Relaxed point defects in HfTaC2 (R-3m)

Each is one defect in a periodic cell, named by the atoms that it adds and removes. Nearby atoms may have rearranged, and its site needn't be the most stable one. Unless it was free, the lattice is the bulk crystal's, which may come from another functional.

Re in place of one Ta atom (C30Hf15ReTa14), relaxed in r2SCAN:
60
Lattice="-4.8129 8.3361 0 8.0215 -0.9262 -5.2597 -8.0215 -0.9262 -5.2597" pbc="T T T"
C -1.595 -0.925 -9.154
C 1.605 -0.925 -9.154
C -3.203 1.858 -9.152
C 0.004 1.854 -9.15
C -4.81 4.632 -9.162
C -1.603 4.631 -9.149
Ta -3.212 -0.001 -7.885
Ta 0.002 0.002 -7.878
Ta 3.219 0.007 -7.878
Ta -4.806 2.781 -7.898
Ta -1.593 2.785 -7.891
Ta -6.417 5.558 -7.891
Ta -3.2 5.562 -7.885
C -4.808 0.93 -6.626
C -1.601 0.925 -6.625
C 1.608 0.926 -6.63
C -6.41 3.708 -6.622
C -3.21 3.708 -6.622
C 0.004 3.708 -6.616
C -8.014 6.488 -6.627
C -4.808 6.487 -6.614
C -1.603 6.488 -6.628
Hf 0.009 1.85 -5.257
Hf -6.413 1.855 -5.258
Hf -3.198 1.858 -5.251
Hf 3.208 1.86 -5.259
Hf -8.015 4.637 -5.26
Hf -1.6 4.64 -5.259
Hf 1.621 4.64 -5.285
Hf -9.624 7.409 -5.257
Hf 0.005 7.405 -5.258
Hf -4.807 4.645 -5.246
Hf -6.399 7.409 -5.239
Hf -3.217 7.406 -5.232
C -3.204 -0.006 -3.895
C 0.004 0.014 -3.902
C 3.213 0.002 -3.901
C -4.808 2.79 -3.891
C -1.601 2.781 -3.884
C 1.609 2.784 -3.887
C -6.422 5.554 -3.898
C -3.194 5.554 -3.9
C 0.007 5.558 -3.888
Ta -1.575 0.896 -2.624
Ta 1.592 0.9 -2.623
Ta -6.397 3.736 -2.633
Ta -3.228 3.737 -2.632
Ta -0.002 3.702 -2.638
Ta -7.98 6.491 -2.63
Re -4.809 6.488 -2.628
Ta -1.638 6.481 -2.627
C 0.004 1.846 -1.366
C -3.204 1.855 -1.372
C -4.808 4.623 -1.356
C -1.6 4.641 -1.361
C -6.424 7.419 -1.356
C -3.196 7.418 -1.358
Hf -1.607 2.778 -0.005
Hf -3.218 5.563 -0.018
Hf -4.81 8.326 -0.01
